Relaxed structures from a DFT study of Mo on Se's site beside a vacancy of Se across the layer in free-standing monolayer 2H-MoSe2

They can include metastable forms and reference structures, such as a clean host or a free molecule. Learned potentials proposed many of the starting structures, and made any amorphous part.

A slab (Mo37Se70, charge -2, net moment 2 μB), relaxed in r2SCAN+rVV10:
107
Lattice="19.822 0 0 -9.911 17.1663 0 0 0 19" pbc="T T F"
Se -1.627 4.876 7.747
Se -8.153 16.18 7.744
Se 13.206 7.625 7.839
Se -3.299 7.673 7.834
Se -4.94 10.499 7.836
Se 11.556 10.484 7.838
Se -6.568 13.332 7.833
Se 6.553 1.899 7.897
Se 9.904 1.906 7.888
Se 13.249 1.909 7.889
Se 16.636 1.922 7.908
Se 4.871 4.719 7.918
Se 8.213 4.748 7.883
Se 11.546 4.754 7.865
Se 14.873 4.758 7.854
Se 3.269 7.585 7.898
Se 6.566 7.598 7.883
Se 9.882 7.612 7.857
Se 0.008 7.665 7.872
Se -1.628 10.518 7.853
Se 1.669 10.503 7.882
Se 4.951 10.484 7.888
Se 8.239 10.482 7.864
Se -3.268 13.357 7.852
Se 0.031 13.369 7.877
Se 3.33 13.366 7.895
Se 6.627 13.379 7.888
Se 9.906 13.361 7.852
Se -4.92 16.201 7.87
Se -1.631 16.22 7.881
Se 1.679 16.227 7.895
Se 4.976 16.224 7.891
Se 8.331 16.306 7.907
Se 3.146 1.862 7.952
Se 1.533 4.652 7.955
Mo 9.924 0.001 9.543
Mo 8.234 2.846 9.541
Mo 11.573 2.859 9.533
Mo 14.905 2.876 9.529
Mo -1.597 3.079 9.518
Mo 6.559 5.694 9.545
Mo 9.888 5.71 9.52
Mo 13.208 5.725 9.5
Mo -3.303 5.768 9.478
Mo -0.086 5.784 9.541
Mo -4.961 8.598 9.491
Mo -1.652 8.623 9.511
Mo 1.646 8.602 9.543
Mo 4.931 8.567 9.542
Mo 8.238 8.568 9.519
Mo 11.551 8.576 9.495
Mo -6.597 11.432 9.49
Mo 9.911 11.436 9.499
Mo -3.289 11.452 9.505
Mo 0.013 11.462 9.529
Mo 3.312 11.454 9.543
Mo 6.611 11.453 9.532
Mo -8.219 14.282 9.476
Mo -4.921 14.285 9.51
Mo -1.63 14.307 9.529
Mo 1.673 14.317 9.546
Mo 8.293 14.33 9.527
Mo -9.694 17.109 9.514
Mo -6.597 17.062 9.538
Mo -3.289 17.151 9.541
Mo 13.242 0.007 9.556
Mo 4.889 2.812 9.566
Mo 3.227 5.687 9.567
Mo 4.976 14.324 9.556
Mo 6.586 17.154 9.574
Mo 1.524 2.784 9.706
Mo -0.342 1.711 11.02
Se 14.875 4.799 11.149
Se 13.21 7.635 11.148
Se 11.566 10.483 11.147
Se -6.588 13.325 11.15
Se 9.942 13.343 11.148
Se 6.578 1.889 11.203
Se 9.912 1.913 11.19
Se 13.252 1.932 11.192
Se 16.644 1.964 11.202
Se 4.893 4.731 11.203
Se 8.235 4.758 11.187
Se 11.561 4.776 11.169
Se -1.684 4.858 11.215
Se 3.273 7.611 11.204
Se 6.587 7.612 11.187
Se 9.903 7.624 11.163
Se -3.318 7.66 11.151
Se -0.023 7.682 11.194
Se -4.952 10.492 11.151
Se -1.652 10.513 11.176
Se 1.656 10.508 11.196
Se 4.962 10.488 11.19
Se 8.266 10.484 11.168
Se -3.285 13.341 11.175
Se 0.015 13.36 11.193
Se 3.323 13.358 11.203
Se 6.65 13.371 11.191
Se -8.199 16.14 11.211
Se -4.921 16.166 11.192
Se -1.634 16.206 11.195
Se 1.667 16.225 11.203
Se 4.961 16.215 11.243
Se 8.373 16.294 11.199
Se 3.226 1.814 11.255
Se 1.531 4.743 11.256

A slab (Mo37Se70, charge -2), relaxed in r2SCAN+rVV10:
107
Lattice="19.822 0 0 -9.911 17.1663 0 0 0 19" pbc="T T F"
Se -8.043 16.002 7.468
Se 3.103 1.935 7.736
Se -4.837 16.156 7.669
Se 6.576 1.916 7.784
Se 9.943 1.91 7.849
Se -1.601 4.795 7.787
Se 1.596 4.835 7.776
Se 4.911 4.79 7.798
Se 8.26 4.764 7.827
Se 6.599 7.632 7.829
Se 9.917 7.613 7.846
Se -0.003 7.675 7.842
Se 3.29 7.652 7.832
Se -4.95 10.473 7.839
Se -1.644 10.504 7.837
Se 1.656 10.516 7.844
Se 4.949 10.507 7.842
Se 8.249 10.484 7.85
Se 11.562 10.471 7.848
Se -6.601 13.288 7.795
Se -3.275 13.329 7.805
Se 9.845 13.339 7.828
Se 0.023 13.362 7.84
Se -1.612 16.213 7.814
Se 13.298 1.903 7.927
Se 11.594 4.746 7.874
Se 14.908 4.73 7.902
Se -3.298 7.633 7.853
Se 13.229 7.605 7.865
Se 3.323 13.373 7.885
Se 6.623 13.406 7.913
Se 1.688 16.224 7.88
Se 4.995 16.218 7.923
Se 16.656 1.868 8.034
Se 8.496 16.477 8.305
Mo 0.796 0.807 8.625
Mo -6.494 17.063 9.269
Mo 4.882 2.866 9.409
Mo 1.477 3.028 9.438
Mo -4.939 14.315 9.418
Mo 11.527 14.256 9.4
Mo -3.317 17.148 9.426
Mo 9.91 0.004 9.5
Mo 8.238 2.849 9.465
Mo 11.583 2.849 9.536
Mo -3.269 5.742 9.519
Mo 3.268 5.742 9.481
Mo 6.582 5.711 9.467
Mo 9.91 5.707 9.501
Mo 13.239 5.711 9.534
Mo -0.001 5.773 9.5
Mo -4.946 8.587 9.512
Mo -1.653 8.613 9.502
Mo 1.651 8.613 9.499
Mo 4.945 8.587 9.489
Mo 8.255 8.566 9.494
Mo 11.566 8.566 9.506
Mo -6.594 11.433 9.49
Mo -3.302 11.447 9.487
Mo 3.3 11.447 9.514
Mo 6.593 11.433 9.51
Mo 9.91 11.435 9.5
Mo -0.001 11.462 9.5
Mo -1.647 14.307 9.476
Mo 1.646 14.307 9.525
Mo 14.939 2.866 9.591
Mo -1.478 3.028 9.562
Mo 4.938 14.315 9.582
Mo 8.294 14.256 9.6
Mo 3.316 17.148 9.574
Mo 6.493 17.063 9.732
Mo 19.024 0.807 10.374
Se -8.497 16.477 10.695
Se 3.164 1.868 10.966
Se 6.523 1.903 11.074
Se 4.912 4.73 11.098
Se 8.226 4.746 11.127
Se 3.297 7.633 11.148
Se 6.592 7.605 11.136
Se -6.625 13.406 11.088
Se -3.324 13.373 11.116
Se -4.996 16.218 11.078
Se -1.689 16.224 11.121
Se 9.878 1.91 11.152
Se 13.245 1.916 11.217
Se -1.597 4.835 11.224
Se 1.6 4.795 11.214
Se 11.561 4.764 11.174
Se 14.91 4.79 11.202
Se 9.903 7.613 11.155
Se 13.222 7.632 11.172
Se -3.291 7.652 11.169
Se 0.002 7.675 11.159
Se -4.951 10.507 11.159
Se -1.657 10.516 11.157
Se 1.643 10.504 11.164
Se 4.948 10.473 11.162
Se 8.259 10.471 11.152
Se 11.571 10.484 11.151
Se 3.274 13.329 11.196
Se 6.6 13.288 11.205
Se 9.976 13.339 11.172
Se -0.024 13.362 11.161
Se 1.611 16.213 11.187
Se 16.718 1.935 11.264
Se 4.836 16.156 11.332
Se 8.042 16.002 11.532

A slab (Mo37Se70, charge -2), relaxed in HSE06:
107
Lattice="19.6876 0 0 -9.8438 17.05 0 0 0 19" pbc="T T F"
Se 3.224 1.864 7.831
Se 6.545 1.884 7.836
Se 9.843 1.888 7.833
Se 13.14 1.884 7.837
Se 16.46 1.865 7.832
Se -1.587 4.698 7.836
Se 1.587 4.704 7.83
Se 4.891 4.718 7.841
Se 8.194 4.728 7.826
Se 11.492 4.728 7.827
Se 14.795 4.719 7.842
Se -3.264 7.566 7.838
Se 0 7.595 7.839
Se 3.265 7.569 7.836
Se 6.551 7.574 7.826
Se 9.844 7.578 7.823
Se 13.136 7.574 7.827
Se -4.916 10.421 7.834
Se -1.638 10.422 7.839
Se 1.639 10.423 7.838
Se 4.917 10.423 7.833
Se 8.201 10.431 7.827
Se 11.487 10.431 7.827
Se -6.562 13.279 7.836
Se -3.277 13.26 7.838
Se 0 13.261 7.839
Se 3.277 13.261 7.838
Se 6.564 13.282 7.837
Se 9.843 13.297 7.842
Se -4.906 16.093 7.838
Se -1.639 16.099 7.838
Se 1.638 16.099 7.838
Se 4.907 16.095 7.839
Se -8.205 16.166 7.831
Se 8.207 16.171 7.835
Mo 0.005 0.005 9.549
Mo 1.638 2.842 9.545
Mo 4.907 2.825 9.483
Mo 8.197 2.835 9.478
Mo 11.488 2.835 9.479
Mo 14.777 2.826 9.485
Mo -3.26 5.678 9.486
Mo 0.002 5.736 9.509
Mo 3.261 5.68 9.483
Mo 6.553 5.678 9.473
Mo 9.843 5.68 9.47
Mo 13.133 5.678 9.474
Mo -4.914 8.523 9.479
Mo -1.637 8.536 9.493
Mo 1.638 8.537 9.491
Mo 4.914 8.524 9.478
Mo 8.2 8.527 9.469
Mo 11.487 8.527 9.47
Mo -6.559 11.373 9.478
Mo -3.278 11.368 9.486
Mo 0 11.37 9.49
Mo 3.278 11.369 9.485
Mo 6.56 11.375 9.479
Mo 9.844 11.377 9.474
Mo -8.196 14.228 9.484
Mo -4.91 14.204 9.491
Mo -1.637 14.205 9.49
Mo 1.637 14.206 9.49
Mo 4.91 14.205 9.492
Mo 8.197 14.231 9.485
Mo -6.516 17.021 9.508
Mo -3.273 17.041 9.492
Mo -0.001 17.045 9.486
Mo 3.272 17.041 9.492
Mo 6.514 17.026 9.51
Mo 18.046 2.834 9.551
Mo 0.005 1.896 11.094
Se 6.554 1.895 11.132
Se 9.843 1.896 11.127
Se 13.131 1.895 11.133
Se 4.909 4.728 11.119
Se 8.199 4.735 11.118
Se 11.487 4.735 11.119
Se 14.777 4.729 11.121
Se -3.278 7.57 11.133
Se 3.279 7.571 11.132
Se 6.56 7.575 11.119
Se 9.843 7.578 11.114
Se 13.127 7.575 11.119
Se -4.923 10.418 11.127
Se -1.643 10.427 11.14
Se 1.643 10.427 11.14
Se 4.924 10.419 11.127
Se 8.205 10.423 11.119
Se 11.483 10.423 11.119
Se -6.567 13.266 11.132
Se -3.276 13.255 11.14
Se 0 13.261 11.14
Se 3.276 13.256 11.14
Se 6.568 13.269 11.133
Se 9.844 13.276 11.12
Se -1.634 16.1 11.14
Se 1.632 16.1 11.14
Se 3.256 1.877 11.174
Se 16.425 1.877 11.177
Se -1.612 4.721 11.176
Se 1.615 4.724 11.174
Se 0.001 7.613 11.16
Se -8.199 16.13 11.175
Se -4.891 16.084 11.16
Se 4.891 16.085 11.161
Se 8.203 16.137 11.175

A slab (Mo37Se70, charge -2), relaxed in HSE06:
107
Lattice="19.6876 0 0 -9.8438 17.05 0 0 0 19" pbc="T T F"
Se 3.322 1.845 7.779
Se 8.205 4.726 7.84
Se 11.505 4.724 7.845
Se -1.619 4.794 7.78
Se 6.541 7.565 7.844
Se 9.844 7.577 7.836
Se 13.132 7.584 7.841
Se 8.194 10.422 7.84
Se 11.484 10.443 7.845
Se 8.138 16.091 7.776
Se 6.597 1.877 7.852
Se 9.889 1.885 7.856
Se 13.208 1.887 7.871
Se 16.608 1.864 7.943
Se 1.513 4.577 7.941
Se 4.884 4.72 7.856
Se 14.798 4.711 7.857
Se 3.233 7.508 7.871
Se -3.285 7.615 7.853
Se -0.014 7.59 7.87
Se -1.649 10.439 7.863
Se 1.625 10.403 7.871
Se 4.891 10.384 7.855
Se -4.937 10.462 7.857
Se 3.267 13.243 7.862
Se 6.53 13.239 7.851
Se -6.599 13.337 7.872
Se -3.288 13.281 7.872
Se -0.001 13.26 7.869
Se 9.849 13.301 7.856
Se -4.904 16.107 7.87
Se -1.619 16.099 7.863
Se 1.661 16.097 7.871
Se 4.916 16.084 7.869
Se -8.278 16.292 7.941
Mo 3.375 0.061 9.544
Mo 4.952 2.828 9.489
Mo 8.237 2.837 9.495
Mo 11.533 2.834 9.502
Mo 14.848 2.832 9.518
Mo 3.232 5.615 9.517
Mo -3.285 5.714 9.491
Mo -0.1 5.732 9.544
Mo 6.556 5.671 9.488
Mo 9.851 5.68 9.484
Mo 13.138 5.683 9.489
Mo 1.625 8.511 9.523
Mo 4.891 8.485 9.501
Mo 8.196 8.52 9.483
Mo 11.483 8.532 9.484
Mo -4.936 8.556 9.495
Mo -1.647 8.556 9.516
Mo 3.267 11.35 9.511
Mo 6.541 11.338 9.494
Mo -6.582 11.412 9.502
Mo -3.289 11.386 9.512
Mo -0.009 11.37 9.519
Mo 9.836 11.378 9.488
Mo -4.926 14.228 9.524
Mo -1.633 14.214 9.519
Mo 1.641 14.198 9.519
Mo 4.896 14.187 9.515
Mo 8.176 14.189 9.489
Mo -8.239 14.285 9.518
Mo 6.568 16.938 9.542
Mo -3.251 17.038 9.516
Mo 0.021 17.046 9.512
Mo 3.3 17.043 9.523
Mo 19.445 0.037 9.559
Mo 1.728 2.614 9.562
Mo -1.486 3.028 9.563
Mo 0.003 1.888 11.046
Se 6.601 1.899 11.147
Se 9.883 1.9 11.148
Se 4.918 4.718 11.138
Se 8.21 4.736 11.134
Se 11.499 4.739 11.135
Se 14.783 4.741 11.139
Se -3.305 7.608 11.147
Se 6.557 7.562 11.135
Se 9.843 7.577 11.128
Se 13.12 7.584 11.135
Se -4.947 10.45 11.149
Se 4.907 10.382 11.147
Se 8.199 10.412 11.134
Se 11.473 10.431 11.136
Se 6.547 13.224 11.146
Se 9.829 13.273 11.139
Se 3.368 1.887 11.222
Se 13.193 1.901 11.158
Se 16.588 1.884 11.156
Se 1.541 4.582 11.155
Se -1.677 4.813 11.224
Se 3.253 7.514 11.157
Se -0.019 7.613 11.191
Se -1.656 10.439 11.169
Se 1.633 10.411 11.165
Se 3.271 13.237 11.168
Se -6.604 13.316 11.158
Se -3.285 13.271 11.166
Se 0 13.261 11.17
Se 8.153 16.031 11.221
Se -4.881 16.101 11.192
Se -1.615 16.106 11.168
Se 1.651 16.1 11.165
Se 4.899 16.067 11.19
Se -8.288 16.268 11.156

A slab (Mo37Se70, charge -2, net moment 2 μB), relaxed in HSE06:
107
Lattice="19.6876 0 0 -9.8438 17.05 0 0 0 19" pbc="T T F"
Se -1.611 4.835 7.753
Se -3.278 7.613 7.836
Se 13.115 7.572 7.838
Se -4.909 10.426 7.833
Se 11.475 10.413 7.838
Se -6.53 13.246 7.836
Se -8.102 16.078 7.753
Se 6.51 1.887 7.902
Se 9.837 1.893 7.89
Se 13.162 1.895 7.895
Se 16.527 1.904 7.924
Se 4.841 4.689 7.923
Se 8.157 4.715 7.886
Se 11.467 4.72 7.867
Se 14.772 4.723 7.855
Se 3.249 7.536 7.902
Se 6.522 7.548 7.886
Se 0.007 7.616 7.869
Se 9.813 7.56 7.859
Se -1.62 10.445 7.852
Se 1.655 10.43 7.882
Se 4.917 10.414 7.89
Se 8.18 10.412 7.866
Se -3.248 13.266 7.852
Se 0.027 13.277 7.877
Se 3.302 13.271 7.897
Se 6.582 13.293 7.895
Se 9.836 13.273 7.855
Se -4.885 16.089 7.869
Se -1.624 16.109 7.882
Se 1.66 16.115 7.897
Se 4.921 16.102 7.88
Se 8.273 16.204 7.925
Se 3.136 1.849 7.953
Se 1.529 4.633 7.953
Mo 9.852 0.001 9.538
Mo 8.18 2.828 9.538
Mo 11.493 2.838 9.529
Mo 14.804 2.862 9.527
Mo -1.555 3.052 9.525
Mo -3.285 5.723 9.475
Mo 6.518 5.657 9.542
Mo 9.821 5.672 9.515
Mo 13.118 5.686 9.495
Mo -0.082 5.755 9.535
Mo -4.929 8.538 9.482
Mo 1.632 8.544 9.537
Mo 4.899 8.512 9.538
Mo 8.182 8.511 9.515
Mo 11.471 8.517 9.488
Mo -1.642 8.565 9.503
Mo -6.554 11.353 9.482
Mo -3.27 11.373 9.496
Mo 0.009 11.383 9.522
Mo 3.286 11.373 9.538
Mo 6.564 11.376 9.529
Mo 9.843 11.359 9.494
Mo -8.171 14.185 9.475
Mo -4.888 14.187 9.503
Mo -1.622 14.208 9.522
Mo 1.655 14.217 9.541
Mo 8.241 14.232 9.527
Mo -6.541 16.942 9.535
Mo -9.616 17.02 9.525
Mo -3.269 17.033 9.537
Mo 13.144 0.001 9.552
Mo 4.863 2.796 9.565
Mo 3.212 5.655 9.565
Mo 4.933 14.224 9.552
Mo 6.503 17.016 9.568
Mo 1.531 2.779 9.698
Mo -0.298 1.723 11.033
Se 14.772 4.768 11.141
Se -3.298 7.606 11.135
Se 13.12 7.584 11.133
Se -4.921 10.419 11.135
Se 11.487 10.412 11.133
Se -6.546 13.233 11.135
Se 9.875 13.251 11.141
Se 3.216 1.797 11.247
Se 6.537 1.875 11.193
Se 9.845 1.899 11.18
Se 13.162 1.918 11.179
Se 16.535 1.943 11.184
Se 1.524 4.728 11.247
Se 4.864 4.703 11.195
Se 8.181 4.727 11.176
Se 11.483 4.744 11.157
Se -1.672 4.83 11.202
Se -0.026 7.636 11.183
Se 3.252 7.565 11.193
Se 6.544 7.563 11.176
Se 9.836 7.573 11.151
Se -1.645 10.44 11.16
Se 1.64 10.436 11.183
Se 4.927 10.418 11.18
Se 8.21 10.414 11.157
Se -3.265 13.247 11.16
Se 0.01 13.266 11.18
Se 3.293 13.262 11.192
Se 6.602 13.281 11.179
Se -8.137 16.029 11.202
Se -4.885 16.051 11.183
Se -1.626 16.094 11.183
Se 1.648 16.112 11.192
Se 4.906 16.093 11.243
Se 8.31 16.191 11.183

A slab (Mo37Se70, charge -2), relaxed in HSE06:
107
Lattice="19.6876 0 0 -9.8438 17.05 0 0 0 19" pbc="T T F"
Se 3.225 1.865 7.834
Se 6.546 1.884 7.837
Se 9.844 1.888 7.833
Se 13.142 1.885 7.836
Se 16.463 1.865 7.832
Se -1.587 4.704 7.832
Se 1.587 4.701 7.834
Se 4.891 4.718 7.843
Se 8.194 4.728 7.827
Se 11.493 4.728 7.826
Se 14.796 4.719 7.841
Se -3.264 7.569 7.836
Se 0 7.595 7.84
Se 3.265 7.568 7.837
Se 6.551 7.574 7.827
Se 9.844 7.578 7.823
Se 13.136 7.575 7.826
Se -4.916 10.423 7.833
Se -1.638 10.423 7.839
Se 1.639 10.423 7.839
Se 4.917 10.422 7.834
Se 8.201 10.43 7.826
Se 11.487 10.43 7.826
Se -6.562 13.28 7.836
Se -3.277 13.261 7.839
Se 0 13.261 7.84
Se 3.277 13.261 7.839
Se 6.563 13.28 7.837
Se 9.844 13.295 7.841
Se -4.906 16.094 7.84
Se -1.638 16.099 7.839
Se 1.639 16.099 7.839
Se 4.908 16.094 7.839
Se -8.204 16.165 7.832
Se 8.206 16.166 7.832
Mo 0.002 0 9.548
Mo -1.639 2.844 9.548
Mo 4.908 2.824 9.486
Mo 8.199 2.835 9.479
Mo 11.49 2.836 9.478
Mo 14.779 2.826 9.484
Mo -3.26 5.681 9.484
Mo -0.001 5.737 9.51
Mo 3.26 5.68 9.486
Mo 6.554 5.678 9.474
Mo 9.844 5.68 9.469
Mo 13.133 5.679 9.473
Mo -4.914 8.524 9.478
Mo -1.638 8.537 9.492
Mo 1.638 8.537 9.493
Mo 4.914 8.524 9.479
Mo 8.2 8.526 9.47
Mo 11.487 8.527 9.469
Mo -6.56 11.374 9.478
Mo -3.277 11.369 9.486
Mo 0 11.371 9.491
Mo 3.278 11.369 9.486
Mo 6.56 11.374 9.479
Mo 9.844 11.376 9.473
Mo -8.195 14.227 9.484
Mo -4.91 14.204 9.492
Mo -1.637 14.206 9.49
Mo 1.637 14.206 9.49
Mo 4.911 14.205 9.492
Mo 8.197 14.228 9.484
Mo -6.516 17.022 9.51
Mo -3.272 17.041 9.493
Mo 0.001 17.046 9.486
Mo 3.273 17.042 9.492
Mo 6.517 17.024 9.509
Mo 1.639 2.84 9.55
Mo -0.003 1.892 11.09
Se 6.556 1.895 11.134
Se 9.844 1.896 11.127
Se 13.132 1.896 11.132
Se 4.909 4.728 11.121
Se 8.2 4.735 11.119
Se 11.488 4.736 11.119
Se 14.778 4.729 11.12
Se -3.279 7.572 11.133
Se 3.278 7.571 11.134
Se 6.561 7.575 11.12
Se 9.844 7.578 11.114
Se 13.127 7.575 11.119
Se -4.924 10.418 11.127
Se -1.643 10.427 11.14
Se 1.643 10.427 11.141
Se 4.924 10.419 11.128
Se 8.205 10.423 11.119
Se 11.483 10.422 11.119
Se -6.566 13.266 11.133
Se -3.275 13.255 11.141
Se 0 13.261 11.141
Se 3.276 13.256 11.14
Se 6.567 13.267 11.133
Se 9.844 13.275 11.12
Se -1.632 16.101 11.14
Se 1.634 16.101 11.14
Se 3.258 1.876 11.177
Se 16.43 1.878 11.175
Se -1.615 4.726 11.176
Se 1.613 4.725 11.177
Se 0 7.614 11.161
Se -8.198 16.13 11.176
Se -4.89 16.084 11.161
Se 4.892 16.085 11.16
Se 8.201 16.131 11.176

A slab (Mo37Se70, charge +2), relaxed in HSE06:
107
Lattice="19.6876 0 0 -9.8438 17.05 0 0 0 19" pbc="T T F"
Se 3.221 1.873 7.829
Se 6.543 1.896 7.839
Se 9.84 1.893 7.837
Se 13.137 1.896 7.836
Se 16.46 1.874 7.826
Se -1.598 4.699 7.824
Se 1.592 4.695 7.828
Se 4.905 4.726 7.835
Se 8.196 4.732 7.825
Se 11.482 4.732 7.824
Se 14.774 4.728 7.831
Se -3.279 7.562 7.835
Se 3.273 7.56 7.838
Se 6.556 7.573 7.825
Se 9.84 7.575 7.82
Se 13.124 7.575 7.823
Se -4.925 10.417 7.834
Se -1.644 10.412 7.843
Se 1.639 10.412 7.843
Se 4.919 10.416 7.836
Se 8.199 10.419 7.824
Se 11.482 10.42 7.823
Se -6.575 13.27 7.835
Se -3.289 13.262 7.843
Se -0.003 13.26 7.847
Se 3.284 13.262 7.843
Se 6.57 13.27 7.836
Se 9.841 13.272 7.831
Se -1.649 16.105 7.844
Se 1.643 16.105 7.844
Se -8.213 16.157 7.824
Se 8.211 16.158 7.825
Se -0.002 7.561 7.857
Se -4.937 16.109 7.858
Se 4.933 16.109 7.858
Mo 0 0.031 9.515
Mo 3.247 0.016 9.505
Mo 6.552 0.008 9.497
Mo 9.841 0.003 9.492
Mo 13.131 0.009 9.495
Mo 16.437 0.017 9.504
Mo -1.612 2.826 9.517
Mo 1.603 2.82 9.524
Mo 4.889 2.837 9.487
Mo 8.192 2.844 9.485
Mo 11.489 2.844 9.483
Mo 14.792 2.838 9.482
Mo -0.003 5.646 9.504
Mo -3.269 5.66 9.481
Mo 3.261 5.657 9.486
Mo 6.555 5.679 9.479
Mo 9.84 5.682 9.475
Mo 13.125 5.679 9.475
Mo -1.648 8.512 9.494
Mo 1.642 8.512 9.496
Mo 4.918 8.514 9.484
Mo 8.2 8.522 9.474
Mo 11.48 8.522 9.473
Mo 14.763 8.515 9.481
Mo -3.288 11.363 9.49
Mo -0.003 11.359 9.495
Mo 3.282 11.363 9.491
Mo 6.567 11.369 9.483
Mo 9.84 11.368 9.476
Mo 13.115 11.369 9.481
Mo -8.217 14.23 9.482
Mo -4.937 14.208 9.495
Mo -1.649 14.21 9.495
Mo 1.643 14.21 9.495
Mo 4.932 14.208 9.495
Mo 8.213 14.231 9.482
Mo -0.01 1.886 11.038
Se 6.548 1.905 11.141
Se 9.841 1.902 11.135
Se 13.134 1.906 11.139
Se 4.919 4.734 11.132
Se 8.201 4.74 11.131
Se 11.481 4.74 11.129
Se 14.762 4.736 11.127
Se -3.291 7.561 11.138
Se -0.004 7.571 11.142
Se 3.283 7.56 11.14
Se 6.564 7.574 11.131
Se 9.841 7.576 11.126
Se 13.117 7.574 11.128
Se -4.933 10.412 11.133
Se -1.648 10.413 11.144
Se 1.642 10.414 11.145
Se 4.927 10.413 11.135
Se 8.205 10.414 11.129
Se 11.477 10.414 11.128
Se -6.582 13.261 11.138
Se -3.29 13.257 11.144
Se -0.003 13.259 11.143
Se 3.285 13.258 11.144
Se 6.577 13.262 11.138
Se 9.841 13.257 11.127
Se -4.93 16.103 11.143
Se -1.645 16.107 11.146
Se 1.64 16.107 11.145
Se 4.925 16.104 11.141
Se 3.236 1.897 11.18
Se 16.444 1.9 11.176
Se -1.632 4.7 11.175
Se 1.621 4.697 11.179
Se -8.23 16.128 11.175
Se 8.227 16.132 11.176

A slab (Mo37Se70, charge +1, net moment 1 μB), relaxed in HSE06:
107
Lattice="19.6876 0 0 -9.8438 17.05 0 0 0 19" pbc="T T F"
Se 3.317 1.826 7.772
Se 16.372 1.826 7.772
Se 6.58 1.878 7.838
Se 9.844 1.88 7.841
Se 13.108 1.878 7.838
Se 4.923 4.734 7.846
Se 8.207 4.742 7.84
Se 11.481 4.742 7.84
Se 14.765 4.734 7.846
Se -1.614 4.676 7.859
Se 1.615 4.675 7.859
Se -3.282 7.547 7.881
Se 0 7.536 7.901
Se 3.282 7.547 7.881
Se 6.565 7.593 7.86
Se 9.844 7.601 7.855
Se 13.123 7.593 7.86
Se -4.931 10.422 7.883
Se -1.643 10.386 7.889
Se 1.643 10.386 7.889
Se 4.932 10.422 7.883
Se 8.21 10.452 7.875
Se 11.479 10.452 7.875
Se -3.287 13.242 7.881
Se 0 13.23 7.879
Se 3.287 13.242 7.881
Se -6.592 13.3 7.891
Se 6.592 13.3 7.891
Se 9.844 13.321 7.897
Se -4.923 16.084 7.877
Se -1.638 16.077 7.859
Se 1.639 16.077 7.859
Se 4.924 16.084 7.877
Se -8.261 16.233 7.917
Se 8.262 16.233 7.917
Mo 3.293 0.023 9.525
Mo 16.396 0.023 9.525
Mo 1.729 2.752 9.482
Mo 4.936 2.831 9.477
Mo 8.21 2.84 9.489
Mo 11.478 2.84 9.489
Mo 14.753 2.831 9.477
Mo 17.959 2.753 9.482
Mo 0 5.621 9.54
Mo 3.281 5.633 9.515
Mo 16.408 5.633 9.515
Mo 6.569 5.684 9.496
Mo 9.844 5.692 9.493
Mo 13.119 5.684 9.496
Mo -1.642 8.484 9.54
Mo 1.643 8.484 9.54
Mo 4.926 8.514 9.524
Mo 8.207 8.54 9.513
Mo 11.482 8.54 9.513
Mo 14.763 8.514 9.524
Mo -3.283 11.349 9.534
Mo 0 11.336 9.535
Mo 3.284 11.349 9.534
Mo -6.573 11.387 9.532
Mo 6.574 11.387 9.532
Mo 9.844 11.401 9.533
Mo -4.923 14.205 9.533
Mo -1.64 14.191 9.523
Mo 1.641 14.191 9.523
Mo 4.924 14.205 9.533
Mo -8.22 14.278 9.548
Mo 8.221 14.278 9.548
Mo -3.271 17.043 9.506
Mo 0 17.039 9.502
Mo 3.272 17.043 9.506
Mo 0 0.196 9.643
Se 6.576 1.897 11.141
Se 9.844 1.893 11.143
Se 13.112 1.897 11.141
Mo 0 2.263 11.061
Se 4.948 4.715 11.143
Se 8.212 4.735 11.142
Se 11.477 4.735 11.142
Se 14.741 4.715 11.143
Se 3.315 1.893 11.175
Se 16.373 1.893 11.175
Se -1.622 4.634 11.202
Se 1.623 4.634 11.202
Se -3.294 7.532 11.175
Se 0 7.534 11.186
Se 3.294 7.532 11.175
Se 6.575 7.571 11.161
Se 9.844 7.58 11.156
Se 13.113 7.571 11.161
Se -4.933 10.413 11.177
Se -1.645 10.39 11.185
Se 1.645 10.39 11.185
Se 4.934 10.413 11.177
Se 8.209 10.431 11.176
Se 11.479 10.431 11.176
Se -3.279 13.249 11.18
Se 0 13.243 11.176
Se 3.28 13.249 11.18
Se -6.577 13.289 11.185
Se 6.578 13.289 11.185
Se 9.844 13.302 11.189
Se -4.902 16.103 11.168
Se -1.634 16.097 11.161
Se 1.634 16.097 11.161
Se 4.903 16.103 11.168
Se -8.215 16.204 11.228
Se 8.216 16.205 11.228
